Relaxed surfaces of CuTe3SHgSnAu (Cm)

Miller indices refer to the conventional cell with roughly a = 8.7 Å, b = 8.7 Å, c = 14.9 Å, beta = 125.6°. A slab's termination, or an adsorbate's site, needn't be the most stable one. Unless it was free, the lattice is the bulk crystal's, which may come from another functional.

A (001) slab (2 Au, 2 Cu, 2 Hg, 2 S, 2 Sn and 6 Te atoms), relaxed in r2SCAN+rVV10 with the first 6 atoms held:
16
Lattice="6.1308 0 0 -0.0545 6.1305 0 0 0 26.4501" pbc="T T F"
Te 6 3.001 11.753
Te 2.948 6.026 11.753
Cu 4.671 1.299 13.145
Cu 1.258 4.683 13.145
Te 2.839 2.864 14.214
S 5.934 5.987 14.313
Au 1.454 4.305 8.236
Te 5.715 6.045 8.188
S 3.149 2.767 8.541
Hg 1.327 1.336 9.981
Sn 4.328 4.36 9.987
Sn 1.244 1.25 15.846
Hg 4.422 4.464 15.94
Te 0.049 3.034 17.652
Te 2.445 5.664 17.66
Au 4.334 1.289 17.807

A (001) slab (2 Au, 2 Cu, 2 Hg, 2 S, 2 Sn and 6 Te atoms), relaxed in r2SCAN+rVV10 with the first 6 atoms held:
16
Lattice="6.1308 0 0 -0.0545 6.1305 0 0 0 24.8276" pbc="T T F"
Te 5.854 5.906 9.916
S 2.898 2.924 10.308
Sn 4.33 4.369 11.701
Hg 1.243 1.254 11.758
Te 6 3.001 13.466
Te 2.948 6.026 13.466
Te 2.576 0.616 7.287
Te 0.593 2.582 7.287
Au 4.619 2.033 8.765
Au 1.992 4.636 8.765
Cu 4.626 1.341 14.846
Cu 1.3 4.638 14.846
S 6.035 6.089 15.876
Te 2.775 2.799 15.999
Sn 1.157 1.167 17.672
Hg 4.513 4.553 17.732

A (001) slab (2 Au, 2 Cu, 2 Hg, 2 S, 2 Sn and 6 Te atoms), relaxed in RPBE with the first 10 atoms held:
16
Lattice="6.3875 0 0 0.0879 6.3869 0 0 0 26.8076" pbc="T T F"
Sn 4.573 4.511 9.996
Hg 1.147 1.131 10.305
Te 6.189 3.078 11.897
Te 3.163 6.146 11.897
Cu 4.824 1.258 13.293
Cu 1.325 4.806 13.293
Te 2.88 2.841 14.378
S 6.256 6.17 14.496
Sn 1.185 1.169 16.025
Hg 4.316 4.257 16.386
Te 6.111 6.205 8.233
Au 1.614 4.437 8.262
S 3.311 2.902 8.641
Te 6.352 2.961 17.934
Te 2.575 5.921 18.008
Au 4.432 1.234 18.219

A (001) slab (2 Au, 2 Cu, 2 Hg, 2 S, 2 Sn and 6 Te atoms), relaxed in RPBE with the first 12 atoms held:
16
Lattice="6.3875 0 0 0.0879 6.3869 0 0 0 26.8076" pbc="T T F"
Au 1.614 4.437 7.012
Te 6.111 6.205 6.983
S 3.311 2.902 7.391
Sn 4.573 4.511 8.746
Hg 1.147 1.131 9.055
Te 6.189 3.078 10.647
Te 3.163 6.146 10.647
Cu 4.824 1.258 12.043
Cu 1.325 4.806 12.043
Te 2.88 2.841 13.128
S 6.256 6.17 13.246
Sn 1.185 1.169 14.775
Hg 4.217 4.15 15.265
Te 6.338 2.919 16.727
Te 2.526 5.915 16.8
Au 4.415 1.192 17.011

A (001) slab with H added as an adsorbate (2 Au, 2 Cu, 1 H, 2 Hg, 2 S, 2 Sn and 6 Te atoms), relaxed in RPBE with the first 11 atoms held:
17
Lattice="6.3875 0 0 0.0879 6.3869 0 0 0 26.8076" pbc="T T F"
Au 4.432 1.234 7.338
Te 2.575 5.921 7.55
Te 6.352 2.961 7.624
Hg 4.316 4.257 9.171
Sn 1.185 1.169 9.533
S 6.256 6.17 11.062
Te 2.88 2.841 11.179
Cu 4.824 1.258 12.264
Cu 1.325 4.806 12.264
Te 6.189 3.078 13.661
Te 3.163 6.146 13.661
Hg 0.951 0.923 15.094
Sn 4.413 4.341 15.716
Te 6.113 6.191 17.313
Au 1.576 4.436 17.783
S 3.316 2.902 18.093
H 4.057 3.634 18.963

A (001) slab with H added as an adsorbate (2 Au, 2 Cu, 1 H, 2 Hg, 2 S, 2 Sn and 6 Te atoms), relaxed in RPBE with the first 12 atoms held:
17
Lattice="6.3875 0 0 0.0879 6.3869 0 0 0 26.8076" pbc="T T F"
Au 1.614 4.437 7.012
Te 6.111 6.205 6.983
S 3.311 2.902 7.391
Sn 4.573 4.511 8.746
Hg 1.147 1.131 9.055
Te 6.189 3.078 10.647
Te 3.163 6.146 10.647
Cu 4.824 1.258 12.043
Cu 1.325 4.806 12.043
Te 2.88 2.841 13.128
S 6.256 6.17 13.246
Sn 1.185 1.169 14.775
H 5.538 5.439 14.143
Hg 3.822 3.882 15.65
Te 6.168 2.824 16.852
Te 2.329 5.813 17.034
Au 4.269 1.048 17.1

A (001) slab (2 Au, 2 Cu, 2 Hg, 2 S, 2 Sn and 6 Te atoms), relaxed in RPBE with the first 11 atoms held:
16
Lattice="6.3875 0 0 0.0879 6.3869 0 0 0 26.8076" pbc="T T F"
Au 4.432 1.234 7.338
Te 2.575 5.921 7.55
Te 6.352 2.961 7.624
Hg 4.316 4.257 9.171
Sn 1.185 1.169 9.533
S 6.256 6.17 11.062
Te 2.88 2.841 11.179
Cu 4.824 1.258 12.264
Cu 1.325 4.806 12.264
Te 6.189 3.078 13.661
Te 3.163 6.146 13.661
Hg 1.275 1.253 15.386
Sn 4.557 4.488 15.53
S 3.274 2.881 16.91
Au 1.588 4.431 17.299
Te 6.087 6.196 17.311
